Relaxed structures from a DFT study of the aqueous cleavage of the Si-Si bond of SiF2-Si on an edge of a ten-atom cage cut from silicon and capped with H, as on a (100) face (a cluster model of silicon) by HF2⁻; 3 further explicit waters

They can include metastable forms and fragments. Learned potentials proposed many of the starting structures.

The reactants' complex (4 F, 21 H, 3 O and 10 Si atoms, charge -1, singlet), relaxed in B3LYP-D4 in a continuum of water:
38
pbc="F F F"
F -2.497 1.673 -0.357
Si -1.258 0.792 0.297
F -1.627 1.032 1.868
Si -1.655 -1.358 -0.559
Si -2.249 -0.913 -2.792
Si -0.505 0.253 -3.855
Si 1.413 -1.102 -3.822
Si 2.036 -1.536 -1.599
Si 0.267 -2.695 -0.586
Si 2.541 0.521 -0.59
Si 0.636 1.885 -0.556
Si 0.013 2.285 -2.79
F 0.573 -0.49 1.6
F -0.383 -1.788 3.237
O -1.066 -0.352 5.419
O -0.722 2.191 4.418
O 1.701 1.472 3.132
H -2.786 -2.005 0.165
H -2.475 -2.189 -3.527
H -3.509 -0.123 -2.85
H -0.896 0.529 -5.268
H 1.135 -2.382 -4.532
H 2.524 -0.416 -4.538
H 3.255 -2.397 -1.598
H -0.032 -3.873 -1.454
H 0.623 -3.221 0.755
H 3.544 1.198 -1.465
H 3.166 0.357 0.745
H 0.868 3.174 0.154
H -1.153 3.209 -2.848
H 1.138 2.923 -3.529
H 0.061 -1.188 2.464
H -1.986 -0.566 5.635
H -0.852 -0.91 4.635
H -1.214 2.159 3.582
H -0.89 1.305 4.822
H 0.913 1.787 3.626
H 1.346 0.76 2.559

The products' complex (4 F, 21 H, 3 O and 10 Si atoms, charge -1, singlet), relaxed in B3LYP-D4 in a continuum of water:
38
pbc="F F F"
F 2.928 -3.26 1.082
Si 3.109 -1.637 0.805
F 2.899 -1.347 2.473
Si 1.326 -0.189 0.327
Si -0.642 -1.105 1.219
Si -2.483 0.349 1.131
Si -1.935 2.309 2.302
Si -0.106 3.353 1.267
Si 1.735 1.897 1.323
Si -0.717 3.974 -0.913
Si -1.493 2.167 -2.195
Si -3.138 0.948 -1.043
F 4.677 -1.164 0.905
F 3.343 -1.991 -0.873
O 1.362 -3.468 -2.182
O -0.777 -1.828 -2.753
O 0.784 -4.878 0.168
H 1.126 0.024 -1.131
H -0.972 -2.387 0.538
H -0.399 -1.418 2.656
H -3.647 -0.31 1.796
H -3.103 3.234 2.325
H -1.592 1.976 3.713
H 0.243 4.597 2.017
H 2.904 2.547 0.664
H 2.095 1.686 2.753
H -1.818 4.975 -0.819
H 0.429 4.629 -1.604
H -2.063 2.676 -3.474
H -4.344 1.817 -0.924
H -3.528 -0.256 -1.826
H 1.479 -4.391 0.649
H 2.09 -2.923 -1.826
H 0 -2.4 -2.538
H -0.353 1.274 -2.534
H 1.093 -4.021 -1.413
H -0.048 -4.532 0.529
H -0.46 -0.926 -2.597

An intermediate (4 F, 21 H, 3 O and 10 Si atoms, charge -1, singlet), relaxed in B3LYP-D4 in a continuum of water:
38
pbc="F F F"
F -0.404 -1.875 -1.256
Si 0.56 -1.269 0.11
F 0.553 -2.824 0.69
Si 2.281 -0.522 -1.311
Si 1.305 0.179 -3.325
Si -0.332 1.807 -2.888
Si 0.721 3.642 -1.869
Si 1.696 2.975 0.162
Si 3.309 1.332 -0.306
Si -0.016 2.199 1.573
Si -1.085 0.356 0.591
Si -2.024 1.049 -1.444
F -1.542 -5.377 3.082
F 1.47 -0.828 1.572
O -0.149 -1.548 3.664
O -2.638 -2.971 -0.105
O -2.163 -3.084 2.601
H 3.297 -1.585 -1.579
H 2.324 0.79 -4.228
H 0.703 -0.97 -4.056
H -0.943 2.253 -4.177
H -0.273 4.725 -1.622
H 1.768 4.195 -2.775
H 2.36 4.156 0.791
H 4.326 1.935 -1.215
H 4.015 0.938 0.945
H -0.974 3.323 1.781
H 0.542 1.845 2.908
H -2.168 -0.128 1.496
H -2.789 -0.057 -2.084
H -2.977 2.177 -1.236
H 0.516 -1.264 3.002
H -1.443 -2.473 2.898
H -0.484 -0.723 4.049
H -1.884 -2.622 -0.626
H -3.377 -2.378 -0.31
H -2.284 -2.961 1.626
H -1.793 -4.416 2.874

An intermediate (4 F, 21 H, 3 O and 10 Si atoms, charge -1, singlet), relaxed in B3LYP-D4 in a continuum of water:
38
pbc="F F F"
F -1.862 1.832 -0.01
Si -2.221 0.271 0.072
F -1.719 -0.238 1.519
Si -1.691 -1.097 -1.729
Si -0.963 -3.149 -0.834
Si 1.353 -3.247 -0.494
Si 2.294 -2.8 -2.597
Si 2.011 -0.529 -3.103
Si -0.277 -0.02 -3.271
Si 2.873 0.749 -1.337
Si 1.486 0.594 0.569
Si 1.996 -1.649 1.102
F -0.718 4.63 1.634
F -3.824 0.301 0.279
O -1.783 1.493 3.815
O 0.385 2.837 2.799
O -3.218 3.611 2.568
H -3.024 -1.32 -2.367
H -1.73 -3.393 0.42
H -1.378 -4.192 -1.816
H 1.661 -4.661 -0.111
H 1.668 -3.67 -3.635
H 3.752 -3.114 -2.588
H 2.604 -0.249 -4.449
H -0.794 -0.413 -4.614
H -0.496 1.448 -3.131
H 2.993 2.152 -1.85
H 4.283 0.313 -1.086
H 0.239 0.251 -0.244
H 1.344 -2.091 2.377
H 3.461 -1.844 1.344
H -2.449 4.06 2.17
H -0.222 3.861 2.113
H -2.817 2.856 3.046
H -0.341 2.32 3.229
H -1.835 1.235 4.749
H -1.847 0.665 3.309
H 0.808 2.198 2.153
